Relaxed structures from a DFT study of Fe in place of Al at the 180° domain wall on (11-20) in wurtzite AlN

They can include metastable forms and reference structures, such as a clean host or a free molecule. Learned potentials proposed many of the starting structures, and made any amorphous part.

The defect with the wall at one place (Al119FeN120, net moment 5 μB), relaxed in r2SCAN+rVV10:
240
Lattice="9.9454 0 0 0 10.7515 0 -0.0003 2.6871 23.3518" pbc="T T T"
N 2.795 2.966 0.818
Al 4.71 2.979 0.823
N 7.767 2.967 0.818
Al 9.682 2.979 0.825
N 0.309 4.742 0.818
Al 2.224 4.73 0.823
N 5.281 4.743 0.817
Al 7.196 4.73 0.823
N 2.795 8.342 0.817
N 7.768 8.342 0.817
Al 4.71 8.354 0.822
Al 9.683 8.355 0.823
N 0.309 10.118 0.818
Al 2.224 10.106 0.823
N 5.281 10.118 0.817
Al 7.196 10.106 0.822
N 2.806 0.274 2.349
Al 4.697 0.273 2.345
N 7.779 0.275 2.349
Al 9.669 0.273 2.345
N 0.32 2.058 2.35
Al 2.21 2.06 2.345
N 5.292 2.058 2.349
Al 7.183 2.06 2.345
Al 4.697 5.649 2.344
Al 9.669 5.649 2.344
N 2.806 5.65 2.349
N 7.779 5.651 2.349
N 0.32 7.434 2.349
Al 2.21 7.436 2.344
N 5.292 7.434 2.349
Al 7.183 7.436 2.344
N 2.801 2.957 3.899
Al 4.699 2.959 3.899
N 7.774 2.957 3.899
Al 9.672 2.959 3.899
Al 2.213 4.749 3.898
Al 7.185 4.749 3.898
N 0.315 4.751 3.898
N 5.288 4.751 3.898
N 2.802 8.333 3.898
Al 4.699 8.335 3.899
N 7.774 8.333 3.898
Al 9.672 8.335 3.898
N 0.315 10.127 3.899
Al 2.213 10.125 3.899
N 5.288 10.127 3.899
Al 7.185 10.125 3.899
N 0.32 2.058 5.448
N 5.292 2.058 5.449
N 2.806 5.65 5.447
N 7.779 5.65 5.448
N 0.32 7.434 5.448
N 5.292 7.434 5.448
N 2.806 11.026 5.448
N 7.778 11.026 5.449
Al 2.21 2.06 5.453
Al 7.183 2.06 5.453
Al 4.697 5.648 5.452
Al 9.669 5.649 5.451
Al 2.21 7.436 5.453
Al 7.183 7.436 5.453
Al 4.697 11.024 5.453
Al 9.669 11.024 5.453
N 2.795 2.966 6.98
Al 4.71 2.978 6.975
N 7.767 2.967 6.98
Al 9.683 2.978 6.974
N 0.31 4.742 6.976
Al 2.225 4.729 6.973
N 5.281 4.742 6.979
Al 7.196 4.73 6.974
N 2.795 8.342 6.98
N 7.767 8.342 6.979
Al 4.71 8.354 6.975
Al 9.682 8.355 6.974
N 0.309 10.118 6.979
Al 2.224 10.105 6.975
N 5.281 10.118 6.98
Al 7.196 10.106 6.975
Al 2.897 2.042 8.616
Al 7.87 2.042 8.616
N 4.812 2.054 8.611
N 9.785 2.054 8.609
Al 0.411 5.667 8.609
N 2.326 5.654 8.608
Al 5.383 5.666 8.615
N 7.297 5.654 8.61
Al 2.897 7.418 8.615
N 4.812 7.43 8.611
Al 7.869 7.418 8.615
N 9.784 7.43 8.608
Al 0.41 11.042 8.615
N 2.326 11.029 8.611
Al 5.383 11.042 8.616
N 7.298 11.03 8.611
Al 0.423 2.961 10.136
N 2.314 2.962 10.142
Al 5.397 2.961 10.138
N 7.288 2.962 10.143
Al 2.91 4.747 10.134
N 4.8 4.746 10.141
Al 7.884 4.748 10.136
N 9.774 4.747 10.131
Al 0.424 8.336 10.135
N 2.314 8.337 10.143
Al 5.397 8.336 10.138
N 7.287 8.338 10.142
Al 2.911 10.122 10.137
N 4.801 10.121 10.143
Al 7.883 10.123 10.137
N 9.773 10.12 10.14
Al 2.907 2.06 11.693
N 4.804 2.062 11.691
Al 7.881 2.06 11.694
N 9.778 2.056 11.686
Al 0.423 5.648 11.681
N 2.32 5.644 11.691
Al 5.393 5.647 11.691
N 7.288 5.648 11.688
Al 2.907 7.437 11.695
N 4.803 7.439 11.692
Al 7.879 7.438 11.694
N 9.778 7.439 11.691
Al 0.422 11.021 11.689
N 2.32 11.02 11.691
Al 5.394 11.022 11.694
N 7.291 11.02 11.692
Al 0.422 2.945 13.24
N 2.319 2.956 13.245
Al 5.393 2.953 13.245
N 7.288 2.952 13.246
Al 2.915 4.744 13.236
N 4.812 4.746 13.241
Al 7.866 4.747 13.241
N 9.756 4.718 13.19
Al 0.422 8.343 13.237
N 2.319 8.335 13.245
Al 5.393 8.336 13.242
N 7.287 8.336 13.241
Al 2.907 10.128 13.245
N 4.804 10.127 13.246
Al 7.88 10.126 13.244
N 9.778 10.133 13.24
Al 2.906 2.062 14.799
N 4.803 2.061 14.799
Al 7.879 2.06 14.799
N 9.778 2.061 14.799
Fe 0.416 5.645 14.799
N 2.381 5.645 14.799
Al 5.386 5.645 14.799
N 7.29 5.645 14.799
Al 2.916 7.449 14.799
N 4.812 7.444 14.799
Al 7.866 7.444 14.799
N 9.755 7.502 14.799
Al 0.419 11.02 14.799
N 2.317 11.021 14.799
Al 5.394 11.021 14.799
N 7.292 11.019 14.799
Al 0.422 2.945 16.357
N 2.319 2.956 16.353
Al 5.393 2.953 16.352
N 7.288 2.952 16.351
Al 2.915 4.744 16.361
N 4.812 4.746 16.357
Al 7.866 4.746 16.357
N 9.756 4.718 16.408
Al 0.422 8.343 16.36
N 2.319 8.335 16.352
Al 5.393 8.336 16.355
N 7.288 8.335 16.356
Al 2.907 10.128 16.352
N 4.804 10.127 16.352
Al 7.88 10.126 16.353
N 9.778 10.133 16.357
Al 2.907 2.061 17.907
N 4.804 2.061 17.906
Al 7.88 2.061 17.905
Al 0.422 5.647 17.919
N 2.319 5.645 17.906
Al 5.393 5.646 17.909
N 7.288 5.648 17.909
Al 2.906 7.438 17.905
N 4.803 7.438 17.905
Al 7.879 7.438 17.906
N 9.778 7.438 17.906
Al 0.421 11.02 17.91
N 2.319 11.021 17.906
Al 5.393 11.021 17.906
N 7.29 11.021 17.905
N 9.778 12.807 17.911
Al 0.42 2.959 19.457
N 2.318 2.957 19.458
Al 5.394 2.958 19.455
N 7.292 2.958 19.457
Al 2.907 4.749 19.458
Al 7.881 4.75 19.457
N 4.804 4.75 19.459
N 9.778 4.751 19.469
Al 0.421 8.334 19.458
N 2.318 8.332 19.457
Al 5.394 8.334 19.456
N 7.291 8.333 19.458
Al 2.908 10.124 19.456
N 4.805 10.125 19.457
Al 7.88 10.125 19.456
N 9.778 10.124 19.46
Al 0.424 5.649 21.018
N 2.315 5.65 21.009
Al 5.397 5.648 21.013
N 7.287 5.649 21.008
Al 2.911 7.435 21.012
N 4.801 7.434 21.007
Al 7.883 7.435 21.012
N 9.773 7.434 21.009
Al 0.424 11.024 21.013
N 2.315 11.025 21.007
Al 5.397 11.024 21.012
N 7.287 11.025 21.007
Al 2.91 12.811 21.012
N 4.801 12.809 21.006
Al 7.883 12.811 21.012
N 9.774 12.809 21.008
Al 0.41 2.978 22.535
N 2.326 2.965 22.539
Al 5.383 2.978 22.533
N 7.298 2.966 22.538
Al 2.897 4.729 22.535
N 4.812 4.741 22.539
Al 7.869 4.729 22.535
N 9.784 4.741 22.543
N 2.325 8.341 22.539
N 7.298 8.342 22.539
Al 0.41 8.354 22.535
Al 5.383 8.354 22.533
Al 2.897 10.105 22.534
N 4.812 10.118 22.538
Al 7.869 10.105 22.533
N 9.785 10.118 22.54

The defect with the wall at one place (Al119FeN120, net moment 5 μB), relaxed in r2SCAN+rVV10:
240
Lattice="9.9454 0 0 0 10.7515 0 -0.0003 2.6871 23.3518" pbc="T T T"
N 2.802 2.967 0.817
Al 4.717 2.979 0.822
N 7.774 2.966 0.816
Al 9.69 2.979 0.821
N 0.315 4.742 0.815
Al 2.23 4.731 0.822
N 5.288 4.743 0.817
Al 7.203 4.73 0.822
N 2.803 8.343 0.816
N 7.774 8.343 0.814
Al 4.717 8.355 0.821
Al 9.689 8.355 0.815
N 0.316 10.119 0.814
Al 2.231 10.106 0.821
N 5.288 10.119 0.817
Al 7.203 10.106 0.821
N 2.813 0.274 2.348
Al 4.703 0.273 2.343
N 7.786 0.274 2.348
Al 9.676 0.273 2.341
N 0.327 2.057 2.346
Al 2.217 2.06 2.343
N 5.299 2.058 2.349
Al 7.189 2.059 2.343
Al 4.703 5.649 2.344
Al 9.677 5.65 2.342
N 2.812 5.651 2.349
N 7.786 5.65 2.348
N 0.326 7.436 2.337
Al 2.216 7.437 2.342
N 5.3 7.434 2.347
Al 7.19 7.435 2.34
N 2.809 2.957 3.898
Al 4.706 2.959 3.9
N 7.781 2.957 3.897
Al 9.678 2.958 3.895
N 0.322 4.745 3.892
Al 2.219 4.749 3.9
Al 7.192 4.748 3.898
N 5.296 4.75 3.897
N 2.812 8.336 3.894
Al 4.707 8.336 3.897
N 7.78 8.333 3.896
Al 9.678 8.336 3.887
N 0.322 10.128 3.897
Al 2.221 10.126 3.9
N 5.297 10.127 3.898
Al 7.193 10.126 3.901
N 0.322 2.07 5.446
Al 9.678 5.633 5.446
N 0.345 7.406 5.396
Al 2.235 7.435 5.447
N 5.288 7.435 5.447
Al 7.185 7.433 5.441
N 2.813 11.024 5.447
Al 4.707 11.024 5.448
Al 9.678 11.031 5.443
Al 2.22 2.063 5.45
N 5.296 2.064 5.452
Al 7.193 2.065 5.451
N 2.812 5.64 5.452
Al 4.707 5.641 5.451
N 7.781 5.644 5.45
N 7.781 11.024 5.451
N 2.808 2.956 7.005
Al 4.706 2.958 7.005
N 7.783 2.958 7.005
Al 9.681 2.956 7.005
N 0.322 4.749 7.005
Al 2.221 4.749 7.005
N 5.297 4.749 7.005
Al 7.194 4.75 7.005
N 2.81 8.334 7.005
Al 4.715 8.334 7.005
N 7.719 8.334 7.005
Fe 9.684 8.334 7.005
Al 2.234 10.132 7.005
N 5.288 10.133 7.005
Al 7.184 10.137 7.005
N 0.344 10.19 7.005
N 0.322 2.07 8.563
Al 2.22 2.063 8.559
N 5.296 2.064 8.558
Al 7.193 2.065 8.558
N 2.812 5.64 8.557
Al 4.707 5.641 8.558
N 7.78 5.644 8.559
Al 9.678 5.633 8.563
N 0.344 7.406 8.613
Al 2.234 7.435 8.562
N 5.288 7.435 8.563
Al 7.184 7.432 8.567
N 2.812 11.024 8.562
Al 4.707 11.025 8.56
N 7.781 11.023 8.558
Al 9.678 11.032 8.566
N 2.809 2.958 10.111
Al 4.707 2.958 10.111
N 7.781 2.957 10.112
Al 9.678 2.957 10.116
N 0.322 4.744 10.117
Al 2.22 4.749 10.111
N 5.296 4.749 10.111
Al 7.193 4.749 10.113
N 2.812 8.336 10.114
Al 4.707 8.335 10.114
N 7.781 8.333 10.112
Al 9.678 8.335 10.124
N 0.322 10.127 10.112
Al 2.221 10.127 10.111
N 5.297 10.126 10.111
Al 7.193 10.126 10.111
N 0.322 2.061 11.666
Al 2.22 2.062 11.661
N 5.295 2.062 11.663
Al 7.192 2.061 11.662
N 2.808 5.646 11.662
Al 4.706 5.647 11.661
N 7.782 5.646 11.664
Al 9.68 5.647 11.663
N 0.322 7.44 11.674
Al 2.219 7.438 11.662
N 5.295 7.438 11.665
Al 7.193 7.437 11.664
N 2.808 11.021 11.664
Al 4.706 11.022 11.661
N 7.781 11.02 11.663
Al 9.679 11.022 11.664
N 2.812 2.962 13.213
Al 4.703 2.961 13.217
N 7.785 2.962 13.213
Al 9.676 2.961 13.219
N 0.326 4.746 13.214
Al 2.217 4.748 13.217
N 5.299 4.746 13.212
Al 7.189 4.747 13.218
N 2.813 8.338 13.214
Al 4.703 8.336 13.219
N 7.785 8.338 13.215
Al 9.675 8.337 13.224
N 0.326 10.122 13.215
Al 2.217 10.123 13.218
N 5.299 10.122 13.213
Al 7.189 10.123 13.218
Al 2.231 2.042 14.739
Al 7.203 2.042 14.739
N 0.315 2.054 14.745
N 5.288 2.054 14.744
N 2.802 5.654 14.744
Al 4.717 5.666 14.739
N 7.774 5.654 14.744
Al 9.69 5.666 14.74
N 0.315 7.43 14.748
Al 2.23 7.418 14.74
N 5.288 7.43 14.745
Al 7.203 7.417 14.741
N 2.802 11.03 14.745
Al 4.717 11.042 14.739
N 7.774 11.03 14.744
Al 9.689 11.043 14.74
Al 0.417 2.979 16.38
N 2.332 2.966 16.375
Al 5.39 2.978 16.38
N 7.305 2.966 16.375
Al 2.904 4.73 16.38
N 4.819 4.742 16.375
Al 7.876 4.73 16.38
N 9.791 4.742 16.376
N 2.333 8.342 16.376
N 7.305 8.342 16.376
Al 0.418 8.354 16.382
Al 5.39 8.354 16.381
Al 2.904 10.106 16.38
N 4.819 10.118 16.375
Al 7.876 10.105 16.38
N 9.791 10.118 16.375
Al 2.917 2.06 17.902
Al 7.89 2.06 17.902
Al 0.43 5.648 17.902
Al 5.403 5.648 17.902
N 7.294 5.65 17.907
N 2.321 5.65 17.907
Al 2.917 7.436 17.903
N 4.808 7.434 17.907
Al 7.889 7.436 17.903
N 9.78 7.434 17.908
Al 0.431 11.024 17.902
N 2.321 11.026 17.907
Al 5.403 11.024 17.902
N 7.294 11.026 17.906
N 4.808 12.81 17.907
N 9.78 12.81 17.907
Al 0.428 2.959 19.456
N 2.326 2.957 19.456
Al 5.401 2.959 19.456
N 7.299 2.957 19.456
Al 2.914 4.749 19.456
Al 7.887 4.749 19.456
N 4.812 4.751 19.456
N 9.785 4.751 19.456
Al 0.428 8.335 19.457
N 2.326 8.333 19.457
Al 5.401 8.335 19.457
N 7.298 8.333 19.457
Al 2.914 10.125 19.456
N 4.812 10.127 19.456
Al 7.887 10.125 19.456
N 9.785 10.127 19.455
Al 0.43 5.648 21.01
N 2.321 5.65 21.006
Al 5.403 5.648 21.011
N 7.294 5.65 21.006
Al 2.917 7.436 21.011
N 4.808 7.434 21.006
Al 7.889 7.436 21.011
N 9.78 7.434 21.006
Al 0.431 11.024 21.009
N 2.321 11.026 21.006
Al 5.403 11.024 21.01
N 7.293 11.026 21.005
Al 2.917 12.812 21.01
N 4.808 12.81 21.006
Al 7.89 12.812 21.01
N 9.78 12.81 21.005
Al 0.418 2.979 22.532
N 2.333 2.966 22.537
Al 5.39 2.978 22.533
N 7.305 2.966 22.538
Al 2.904 4.73 22.533
N 4.819 4.742 22.538
Al 7.876 4.729 22.532
N 9.791 4.742 22.537
N 2.332 8.342 22.538
N 7.305 8.341 22.538
Al 0.417 8.354 22.532
Al 5.389 8.354 22.533
Al 2.904 10.106 22.532
N 4.819 10.118 22.537
Al 7.875 10.105 22.531
N 9.79 10.117 22.534

The defect with the wall at one place (Al119FeN120, net moment 5 μB), relaxed in r2SCAN+rVV10:
240
Lattice="9.9454 0 0 0 10.7515 0 -0.0003 2.6871 23.3518" pbc="T T T"
N 2.795 2.966 0.816
Al 4.71 2.978 0.821
N 7.768 2.966 0.816
Al 9.683 2.978 0.821
N 0.309 4.742 0.816
Al 2.224 4.729 0.821
N 5.282 4.742 0.816
Al 7.197 4.73 0.821
N 2.795 8.341 0.816
N 7.768 8.342 0.816
Al 4.71 8.354 0.821
Al 9.683 8.354 0.821
N 0.309 10.117 0.815
Al 2.224 10.105 0.82
N 5.282 10.117 0.815
Al 7.197 10.105 0.821
N 2.806 0.274 2.346
Al 4.697 0.272 2.342
N 7.779 0.274 2.347
Al 9.669 0.272 2.341
N 0.32 2.058 2.347
Al 2.211 2.06 2.342
N 5.293 2.058 2.347
Al 7.183 2.06 2.343
N 2.806 5.649 2.347
Al 4.697 5.648 2.343
N 7.779 5.65 2.348
Al 9.67 5.648 2.343
N 0.32 7.433 2.347
Al 2.211 7.435 2.343
N 5.293 7.433 2.348
Al 7.183 7.435 2.343
N 2.802 2.957 3.897
Al 4.699 2.959 3.897
N 7.774 2.957 3.897
Al 9.672 2.959 3.896
Al 2.213 4.748 3.897
Al 7.186 4.749 3.898
N 0.315 4.751 3.897
N 5.288 4.751 3.897
N 2.802 8.332 3.897
Al 4.699 8.334 3.897
N 7.774 8.332 3.897
Al 9.672 8.334 3.897
N 0.316 10.126 3.894
Al 2.213 10.124 3.896
N 5.288 10.126 3.896
Al 7.186 10.124 3.896
N 0.32 2.058 5.445
N 5.292 2.058 5.447
N 2.807 5.649 5.447
N 7.779 5.649 5.448
N 0.32 7.433 5.446
N 5.293 7.433 5.447
N 2.807 11.025 5.444
Al 4.697 11.023 5.45
N 7.778 11.025 5.446
Al 9.669 11.024 5.446
Al 2.211 2.059 5.451
Al 7.183 2.06 5.451
Al 4.697 5.647 5.452
Al 9.67 5.648 5.451
Al 2.21 7.435 5.451
Al 7.184 7.436 5.452
N 2.794 2.963 6.979
Al 4.709 2.977 6.974
N 7.768 2.966 6.978
Al 9.682 2.977 6.971
N 0.31 4.739 6.976
Al 2.225 4.728 6.972
N 5.28 4.741 6.979
Al 7.196 4.729 6.974
N 2.796 8.34 6.979
N 7.768 8.343 6.98
Al 4.711 8.353 6.974
Al 9.683 8.355 6.973
N 0.313 10.118 6.968
Al 2.226 10.104 6.97
N 5.28 10.117 6.977
Al 7.196 10.106 6.973
Al 2.896 2.041 8.616
Al 7.869 2.042 8.615
N 4.81 2.054 8.611
N 9.785 2.055 8.609
Al 0.412 5.663 8.61
N 2.327 5.651 8.609
Al 5.383 5.665 8.616
N 7.297 5.653 8.61
Al 2.897 7.415 8.614
N 4.811 7.428 8.61
Al 7.871 7.416 8.615
N 9.786 7.422 8.604
Al 0.412 11.043 8.602
N 2.326 11.027 8.608
Al 5.382 11.043 8.612
N 7.293 11.033 8.607
Al 0.426 2.969 10.13
N 2.315 2.962 10.143
Al 5.396 2.962 10.136
N 7.284 2.963 10.139
Al 2.911 4.749 10.138
N 4.8 4.747 10.144
Al 7.884 4.748 10.137
N 9.774 4.753 10.138
Al 0.425 8.322 10.133
N 2.316 8.334 10.142
Al 5.396 8.331 10.138
N 7.284 8.331 10.144
Al 2.919 10.116 10.128
N 4.808 10.118 10.138
Al 7.869 10.12 10.133
N 9.751 10.089 10.085
Al 2.916 2.072 11.696
N 4.813 2.068 11.694
Al 7.866 2.067 11.696
N 9.756 2.126 11.694
Al 0.42 5.644 11.696
N 2.318 5.644 11.694
Al 5.394 5.645 11.696
N 7.292 5.642 11.694
Al 2.907 7.436 11.696
N 4.804 7.437 11.694
Al 7.88 7.435 11.696
N 9.778 7.437 11.694
Fe 0.415 11.02 11.695
N 2.381 11.019 11.694
Al 5.386 11.021 11.696
N 7.29 11.02 11.694
N 2.32 2.959 13.248
Al 7.88 4.75 13.249
Al 2.907 4.752 13.248
N 4.804 4.751 13.248
N 2.32 8.331 13.249
Al 5.393 8.328 13.248
N 7.288 8.327 13.247
Al 0.422 2.967 13.256
Al 5.393 2.959 13.25
N 7.288 2.959 13.252
N 9.778 4.757 13.253
Al 0.422 8.32 13.252
Al 2.915 10.119 13.257
N 4.812 10.121 13.253
Al 7.866 10.122 13.252
N 9.756 10.093 13.303
Al 2.907 2.061 14.8
N 4.803 2.062 14.801
Al 7.879 2.062 14.801
N 9.778 2.062 14.802
Al 0.422 5.644 14.806
N 2.319 5.644 14.802
Al 5.394 5.645 14.801
N 7.291 5.645 14.801
Al 2.907 7.435 14.803
N 4.804 7.436 14.802
Al 7.881 7.436 14.801
N 9.778 7.431 14.807
Al 0.422 11.023 14.814
N 2.32 11.02 14.802
Al 5.393 11.022 14.804
N 7.288 11.023 14.805
Al 0.42 2.957 16.355
N 2.318 2.956 16.353
Al 5.394 2.957 16.353
N 7.291 2.957 16.353
Al 2.908 4.748 16.353
N 4.805 4.748 16.353
Al 7.88 4.749 16.353
N 9.777 4.747 16.355
Al 0.42 8.333 16.354
N 2.318 8.333 16.353
Al 5.394 8.333 16.352
N 7.292 8.334 16.352
Al 2.907 10.124 16.355
N 4.804 10.125 16.354
Al 7.881 10.126 16.354
N 9.778 10.126 16.364
Al 2.907 2.062 17.905
N 4.805 2.061 17.904
Al 7.879 2.061 17.905
N 9.777 2.061 17.906
Al 0.42 5.645 17.906
N 2.319 5.645 17.904
Al 5.393 5.645 17.904
N 7.291 5.646 17.904
Al 2.907 7.437 17.905
N 4.805 7.437 17.904
Al 7.88 7.437 17.904
N 9.778 7.436 17.906
Al 0.421 11.021 17.911
N 2.319 11.021 17.906
Al 5.393 11.021 17.906
N 7.291 11.021 17.906
Al 0.421 2.958 19.456
N 2.319 2.957 19.457
Al 5.394 2.958 19.454
N 7.292 2.957 19.457
Al 2.908 4.749 19.454
N 4.805 4.75 19.456
Al 7.88 4.749 19.454
N 9.778 4.75 19.457
Al 0.421 8.333 19.455
N 2.319 8.332 19.457
Al 5.394 8.333 19.454
N 7.292 8.332 19.456
Al 2.908 10.124 19.456
N 4.805 10.125 19.457
Al 7.88 10.124 19.455
N 9.778 10.125 19.46
Al 0.424 5.648 21.011
N 2.315 5.649 21.006
Al 5.397 5.648 21.01
N 7.287 5.649 21.006
Al 2.91 7.434 21.011
N 4.801 7.433 21.006
Al 7.883 7.434 21.011
N 9.774 7.433 21.006
Al 0.424 11.023 21.013
N 2.315 11.025 21.006
Al 5.397 11.023 21.011
N 7.287 11.025 21.006
Al 2.911 12.81 21.011
N 4.801 12.809 21.005
Al 7.883 12.81 21.011
N 9.774 12.809 21.006
Al 0.411 2.978 22.532
N 2.326 2.965 22.537
Al 5.383 2.977 22.532
N 7.298 2.965 22.537
Al 2.897 4.729 22.532
N 4.812 4.741 22.537
Al 7.869 4.729 22.532
N 9.785 4.741 22.537
N 2.326 8.341 22.537
N 7.298 8.341 22.537
Al 0.41 8.353 22.532
Al 5.383 8.353 22.532
Al 2.897 10.104 22.532
N 4.812 10.117 22.538
Al 7.869 10.104 22.532
N 9.785 10.117 22.538

The defect with the wall at one place (Al119FeN120, net moment 5 μB), relaxed in r2SCAN+rVV10:
240
Lattice="9.9454 0 0 0 10.7515 0 -0.0003 2.6871 23.3518" pbc="T T T"
N 2.795 2.966 0.816
Al 4.71 2.978 0.821
N 7.767 2.966 0.815
Al 9.683 2.978 0.821
N 0.309 4.742 0.816
Al 2.224 4.729 0.821
N 5.281 4.742 0.816
Al 7.196 4.73 0.821
N 2.795 8.342 0.816
N 7.767 8.342 0.816
Al 4.71 8.354 0.821
Al 9.682 8.354 0.821
N 0.309 10.117 0.815
Al 2.224 10.105 0.821
N 5.281 10.118 0.815
Al 7.196 10.105 0.82
N 2.806 0.274 2.347
Al 4.696 0.273 2.341
N 7.778 0.274 2.346
Al 9.669 0.273 2.34
N 0.319 2.058 2.346
Al 2.21 2.06 2.342
N 5.292 2.058 2.347
Al 7.182 2.06 2.342
N 2.806 5.649 2.347
Al 4.696 5.648 2.342
N 7.778 5.65 2.347
Al 9.669 5.648 2.342
N 0.319 7.434 2.347
Al 2.21 7.435 2.342
N 5.292 7.434 2.347
Al 7.182 7.435 2.342
N 2.801 2.958 3.896
Al 4.699 2.958 3.899
N 7.774 2.958 3.896
Al 9.672 2.959 3.897
Al 2.213 4.749 3.899
Al 7.185 4.75 3.899
N 0.315 4.75 3.896
N 5.288 4.75 3.896
N 2.802 8.333 3.896
Al 4.699 8.334 3.899
N 7.774 8.334 3.896
Al 9.672 8.334 3.898
N 0.315 10.126 3.892
Al 2.213 10.125 3.898
N 5.287 10.126 3.895
Al 7.185 10.125 3.897
N 0.314 2.062 5.447
Al 2.212 2.061 5.446
N 5.287 2.062 5.449
Al 7.185 2.062 5.446
N 2.801 5.645 5.449
Al 4.699 5.646 5.447
N 7.774 5.646 5.449
Al 9.672 5.646 5.445
N 0.315 7.438 5.448
Al 2.212 7.437 5.446
N 5.288 7.438 5.449
Al 7.186 7.438 5.447
N 2.801 11.021 5.448
Al 4.699 11.022 5.445
N 7.773 11.022 5.447
Al 9.671 11.022 5.44
N 2.804 2.96 6.999
Al 4.694 2.96 7.003
N 7.778 2.962 6.997
Al 9.668 2.961 7.001
N 0.319 4.745 6.996
Al 2.21 4.746 7.003
N 5.291 4.746 6.998
Al 7.182 4.748 7.003
N 2.806 8.337 6.997
Al 4.696 8.336 7.003
N 7.779 8.338 6.999
Al 9.67 8.337 7.004
N 0.319 10.123 6.988
Al 2.21 10.123 7.002
N 5.291 10.121 6.995
Al 7.18 10.123 7
Al 2.224 2.038 8.526
Al 7.192 2.046 8.524
N 0.308 2.054 8.528
N 5.277 2.056 8.531
N 2.796 5.651 8.53
Al 4.71 5.665 8.526
N 7.767 5.653 8.529
Al 9.682 5.666 8.52
N 0.314 7.424 8.524
Al 2.227 7.414 8.523
N 5.28 7.429 8.53
Al 7.196 7.417 8.526
N 2.797 11.026 8.53
Al 4.714 11.042 8.523
N 7.758 11.034 8.526
Al 9.673 11.044 8.506
N 9.77 10.085 10.11
Al 0.412 2.988 10.159
N 2.326 2.965 10.162
Al 5.382 2.981 10.166
N 7.294 2.969 10.159
Al 2.897 4.731 10.168
N 4.811 4.744 10.164
Al 7.871 4.731 10.167
N 9.787 4.751 10.157
Al 0.414 8.338 10.165
N 2.329 8.336 10.162
Al 5.384 8.349 10.169
N 7.296 8.336 10.164
Al 2.907 10.097 10.16
N 4.822 10.115 10.157
Al 7.859 10.103 10.161
Al 2.919 2.069 11.692
N 4.809 2.064 11.697
Al 7.87 2.065 11.691
N 9.752 2.123 11.697
Al 0.423 5.645 11.693
N 2.315 5.647 11.697
Al 5.398 5.647 11.692
N 7.289 5.647 11.697
Al 2.911 7.433 11.693
N 4.801 7.432 11.697
Al 7.883 7.434 11.692
N 9.775 7.432 11.698
Fe 0.419 11.023 11.693
N 2.379 11.022 11.697
Al 5.391 11.023 11.691
N 7.288 11.024 11.696
N 2.32 2.957 13.248
N 4.805 4.752 13.248
N 2.321 8.329 13.249
N 7.289 8.326 13.247
Al 0.423 2.967 13.258
Al 5.394 2.96 13.252
N 7.288 2.958 13.252
Al 7.881 4.749 13.251
Al 2.908 4.75 13.25
N 9.779 4.757 13.253
Al 0.423 8.32 13.256
Al 5.394 8.329 13.251
Al 2.917 10.118 13.259
N 4.814 10.122 13.252
Al 7.867 10.121 13.254
N 9.756 10.092 13.304
Al 2.907 2.061 14.8
N 4.803 2.061 14.801
Al 7.879 2.062 14.801
N 9.778 2.061 14.802
Al 0.422 5.643 14.806
N 2.32 5.644 14.802
Al 5.394 5.644 14.801
N 7.291 5.644 14.802
Al 2.908 7.435 14.803
N 4.804 7.436 14.802
Al 7.881 7.436 14.801
N 9.778 7.43 14.808
Al 0.423 11.022 14.814
N 2.32 11.02 14.803
Al 5.393 11.021 14.804
N 7.288 11.023 14.805
Al 0.421 2.956 16.356
N 2.318 2.956 16.353
Al 5.394 2.957 16.353
N 7.291 2.957 16.354
Al 2.908 4.748 16.354
N 4.805 4.748 16.353
Al 7.88 4.748 16.353
N 9.778 4.747 16.356
Al 0.42 8.333 16.355
N 2.318 8.333 16.354
Al 5.394 8.333 16.353
N 7.292 8.333 16.352
Al 2.907 10.124 16.356
N 4.804 10.124 16.355
Al 7.881 10.125 16.354
N 9.778 10.125 16.364
Al 2.907 2.061 17.905
N 4.805 2.061 17.904
Al 7.879 2.061 17.905
N 9.777 2.061 17.907
Al 0.42 5.644 17.906
N 2.319 5.645 17.904
Al 5.394 5.644 17.905
N 7.291 5.645 17.904
Al 2.907 7.437 17.905
N 4.805 7.436 17.904
Al 7.88 7.437 17.905
N 9.778 7.436 17.906
Al 0.421 11.021 17.912
N 2.319 11.021 17.907
Al 5.393 11.02 17.906
N 7.291 11.021 17.906
Al 0.421 2.958 19.456
N 2.319 2.957 19.457
Al 5.394 2.958 19.454
N 7.292 2.957 19.457
Al 2.908 4.748 19.455
N 4.805 4.749 19.456
Al 7.88 4.748 19.454
N 9.778 4.75 19.458
Al 0.421 8.333 19.456
N 2.319 8.332 19.457
Al 5.394 8.333 19.454
N 7.292 8.332 19.457
Al 2.908 10.124 19.456
N 4.805 10.125 19.457
Al 7.88 10.124 19.455
N 9.778 10.125 19.461
Al 0.424 5.648 21.011
N 2.315 5.649 21.006
Al 5.397 5.647 21.01
N 7.287 5.649 21.006
Al 2.91 7.434 21.011
N 4.801 7.433 21.006
Al 7.883 7.434 21.011
N 9.774 7.433 21.006
Al 0.424 11.023 21.013
N 2.315 11.025 21.007
Al 5.397 11.023 21.011
N 7.287 11.025 21.006
Al 2.91 12.81 21.011
N 4.801 12.809 21.005
Al 7.883 12.81 21.011
N 9.774 12.809 21.006
Al 0.41 2.978 22.532
N 2.325 2.965 22.537
Al 5.383 2.978 22.532
N 7.298 2.965 22.537
Al 2.897 4.729 22.532
N 4.812 4.741 22.537
Al 7.869 4.729 22.532
N 9.784 4.741 22.537
N 2.325 8.341 22.537
N 7.298 8.341 22.537
Al 0.41 8.353 22.532
Al 5.383 8.353 22.532
Al 2.897 10.104 22.532
N 4.812 10.117 22.538
Al 7.869 10.104 22.532
N 9.784 10.117 22.538
